Relaxed structures: F-43m ZnS(110) on F-43m ScNiSb(110)

4 cells of ZnS(110) on 3 of ScNiSb(110), with [1-10] along [1-1-2]; the film is strained by −2.2% and −2.2% in the plane and +1.8% along its normal. The learned potential PET-MAD placed the film on the substrate, for up to three pairs of terminations. DFT then relaxed up to 6 Å on each side of the interface, with the rest of the substrate held and the rest of the film rigid, and the same atoms of each slab alone.

The interface (33 Ni, 40 S, 33 Sb, 33 Sc and 40 Zn atoms), relaxed in r2SCAN+rVV10:
179
Lattice="4.2891 6.0657 0 -8.5783 6.0657 0 0 0 56" pbc="T T F"
Sb 0 3.015 7.388
Sb -4.289 9.081 7.388
Sb 0 9.081 7.388
Sc -4.288 6.031 7.591
Sc 0.001 6.031 7.591
Sc -4.288 12.096 7.591
Ni -2.145 4.454 7.691
Ni 2.144 4.454 7.691
Ni -2.145 10.52 7.691
Sc -2.142 3.027 9.641
Sc -6.431 9.093 9.641
Sc -2.142 9.093 9.641
Ni 0 1.508 9.685
Sb -6.434 6.076 9.67
Sb -2.145 6.076 9.67
Sb 2.144 6.076 9.67
Ni -4.289 7.574 9.685
Ni 0 7.574 9.685
Sc 0.002 0.001 11.805
Sb -4.29 3.034 11.804
Sb -0.001 3.034 11.804
Ni -2.145 4.547 11.806
Ni 2.144 4.547 11.806
Sc -4.287 6.067 11.805
Sc 0.002 6.067 11.805
Sb -4.29 9.1 11.804
Ni -2.145 10.612 11.806
Ni 0 1.516 13.932
Sc -2.145 3.033 13.932
Sc 2.145 3.033 13.932
Sb -6.434 6.066 13.932
Sb -2.145 6.066 13.932
Sb 2.145 6.066 13.932
Ni -4.289 7.582 13.932
Ni 0 7.582 13.932
Sc -2.145 9.099 13.932
Sc 0 0 16.076
Sb -4.289 3.033 16.076
Sb 0 3.033 16.076
Ni -6.434 4.549 16.076
Ni -2.145 4.549 16.076
Ni 2.145 4.549 16.076
Sc -4.289 6.066 16.076
Sc 0 6.066 16.076
Sb -4.289 9.099 16.076
Ni 0 1.516 18.221
Sc -2.145 3.033 18.221
Sc 2.145 3.033 18.221
Sb -6.434 6.066 18.221
Sb -2.145 6.066 18.221
Sb 2.145 6.066 18.221
Ni -4.289 7.582 18.221
Ni 0 7.582 18.221
Sc -2.145 9.099 18.221
Sc 0 0 20.365
Sb -4.289 3.033 20.365
Sb 0 3.033 20.365
Ni -6.434 4.549 20.365
Ni -2.145 4.549 20.365
Ni 2.145 4.549 20.365
Sc -4.289 6.066 20.365
Sc 0 6.066 20.365
Sb -4.289 9.099 20.365
Ni 0 1.516 22.51
Sc -2.145 3.033 22.51
Sc 2.145 3.033 22.51
Sb -6.434 6.066 22.51
Sb -2.145 6.066 22.51
Sb 2.145 6.066 22.51
Ni -4.289 7.582 22.51
Ni 0 7.582 22.51
Sc -2.145 9.099 22.51
Ni -2.133 4.537 24.63
Sc -4.285 6.062 24.623
Sb -4.322 9.102 24.627
Sb 0.003 9.085 24.636
Ni -2.154 10.615 24.603
Sb 0.027 3.022 24.663
Ni 2.145 4.555 24.694
Sc 0.017 6.043 24.666
Sc 4.269 6.07 24.671
Sc -2.126 3.009 26.722
Sb -6.434 6.076 26.722
Ni -4.305 7.576 26.733
Sc -2.188 9.049 26.667
Ni 0.024 1.517 26.835
Sb -2.168 6.051 26.772
Ni 0.003 7.518 26.803
Sb 2.184 6.053 26.925
Sc -6.417 9.11 26.892
Sb -4.32 3.151 28.641
Ni -6.372 4.534 28.72
Sb -0.202 3.088 28.936
Ni -2.26 4.587 28.86
Sc -4.362 6.114 28.89
Sb -4.157 9.073 28.902
Ni 2.193 4.579 29.048
Sc -0.1 6.068 29.014
Sc -8.253 6.094 29.123
Zn -5.839 4.854 30.937
S -3.008 5.347 30.922
S -0.608 7.822 30.857
Zn -2.988 7.721 30.978
S 3.166 5.409 31.093
Zn -0.736 1.694 31.226
Zn 1.29 3.913 31.19
S -6.964 7.69 31.228
Zn -2.075 4.558 32.918
Zn 0.314 7.303 32.93
S 0.213 4.998 32.964
S -3.982 8.219 33.038
Zn -4.213 10.524 32.964
S -1.928 2.244 33.061
S -6.231 4.951 33.17
Zn -6.056 7.232 33.233
Zn -0.859 1.381 34.944
Zn 1.249 4.366 34.945
S -0.747 8.042 34.903
S 1.334 2.069 34.988
Zn -5.091 4.256 35.035
S 3.412 5.148 34.959
S -2.984 5.154 34.96
Zn -2.966 7.46 34.961
S -1.894 2.074 36.892
Zn -1.926 4.372 36.893
S -6.183 5.107 36.892
S 0.251 5.107 36.892
Zn -6.215 7.404 36.893
Zn 0.218 7.404 36.893
S -4.038 8.139 36.892
Zn -4.071 10.437 36.893
Zn -0.854 1.339 38.826
S 1.323 2.074 38.825
Zn -5.143 4.372 38.826
Zn 1.291 4.372 38.826
S -2.966 5.107 38.825
S 3.468 5.107 38.825
Zn -2.998 7.404 38.826
S -0.821 8.139 38.825
S -1.894 2.074 40.759
Zn -1.926 4.372 40.759
S -6.183 5.107 40.759
S 0.251 5.107 40.759
Zn -6.215 7.404 40.759
Zn 0.218 7.404 40.759
S -4.038 8.139 40.759
Zn -4.071 10.437 40.759
Zn -0.854 1.339 42.693
S 1.323 2.074 42.692
Zn -5.143 4.372 42.693
Zn 1.291 4.372 42.693
S -2.966 5.107 42.692
S 3.468 5.107 42.692
Zn -2.998 7.404 42.693
S -0.821 8.139 42.692
S -1.875 2.064 44.648
Zn -1.914 4.366 44.593
S -6.164 5.097 44.648
S 0.27 5.097 44.648
Zn -6.203 7.399 44.593
Zn 0.231 7.399 44.593
S -4.019 8.13 44.648
Zn -4.058 10.431 44.593
S 1.322 2.078 46.522
S -2.967 5.111 46.522
S 3.467 5.111 46.522
S -0.822 8.144 46.522
Zn -0.863 1.349 46.646
Zn -5.152 4.382 46.646
Zn 1.282 4.382 46.646
Zn -3.007 7.415 46.646
Zn -1.615 4.152 48.051
Zn -5.904 7.184 48.051
Zn 0.53 7.184 48.051
Zn -3.759 10.217 48.051
S -1.804 2.011 48.638
S -6.093 5.044 48.638
S 0.341 5.044 48.638
S -3.949 8.077 48.638

The strained slab of F-43m ZnS(110) alone (40 S and 40 Zn atoms), relaxed in r2SCAN+rVV10:
80
Lattice="4.2891 6.0657 0 -8.5783 6.0657 0 0 0 30.72" pbc="T T F"
S -2.881 5.009 6.514
S -7.17 8.041 6.514
S -0.737 8.042 6.515
S -5.026 11.074 6.513
Zn -0.546 1.083 7.1
Zn -4.835 4.115 7.1
Zn 1.598 4.116 7.099
Zn -2.69 7.148 7.1
Zn -1.94 4.346 8.508
Zn -6.229 7.379 8.507
Zn 0.205 7.378 8.508
Zn -4.085 10.412 8.507
S -1.899 2.042 8.632
S -6.189 5.075 8.632
S 0.246 5.074 8.632
S -4.044 8.108 8.632
S 1.337 2.027 10.508
S -2.953 5.06 10.508
S 3.481 5.06 10.508
S -0.808 8.093 10.508
Zn -0.846 1.296 10.559
Zn -5.135 4.329 10.558
Zn 1.299 4.329 10.559
Zn -2.99 7.362 10.558
S -1.9 2.039 12.461
Zn -1.933 4.337 12.462
S -6.189 5.072 12.461
S 0.244 5.072 12.461
Zn -6.222 7.369 12.462
Zn 0.212 7.369 12.462
S -4.045 8.105 12.461
Zn -4.077 10.402 12.462
Zn -0.86 1.304 14.396
S 1.317 2.039 14.395
Zn -5.149 4.337 14.396
Zn 1.284 4.337 14.396
S -2.972 5.072 14.395
S 3.461 5.072 14.395
Zn -3.005 7.37 14.396
S -0.828 8.105 14.395
S -1.9 2.039 16.328
Zn -1.933 4.337 16.329
S -6.189 5.072 16.328
S 0.244 5.072 16.328
Zn -6.222 7.369 16.329
Zn 0.212 7.369 16.329
S -4.045 8.105 16.328
Zn -4.077 10.402 16.329
Zn -0.86 1.304 18.262
S 1.317 2.039 18.262
Zn -5.149 4.337 18.262
Zn 1.284 4.337 18.262
S -2.972 5.072 18.262
S 3.461 5.072 18.262
Zn -3.005 7.37 18.262
S -0.828 8.105 18.262
S -1.881 2.029 20.217
Zn -1.92 4.331 20.163
S -6.171 5.062 20.217
S 0.263 5.062 20.217
Zn -6.209 7.364 20.163
Zn 0.225 7.364 20.163
S -4.026 8.095 20.217
Zn -4.065 10.396 20.163
S 1.316 2.044 22.091
S -2.973 5.077 22.091
S 3.461 5.076 22.091
S -0.829 8.109 22.091
Zn -0.869 1.314 22.215
Zn -5.158 4.347 22.215
Zn 1.276 4.347 22.215
Zn -3.014 7.38 22.215
Zn -1.621 4.117 23.621
Zn -5.91 7.149 23.621
Zn 0.524 7.149 23.621
Zn -3.766 10.182 23.621
S -1.81 1.976 24.207
S -6.099 5.009 24.207
S 0.334 5.009 24.207
S -3.955 8.042 24.207
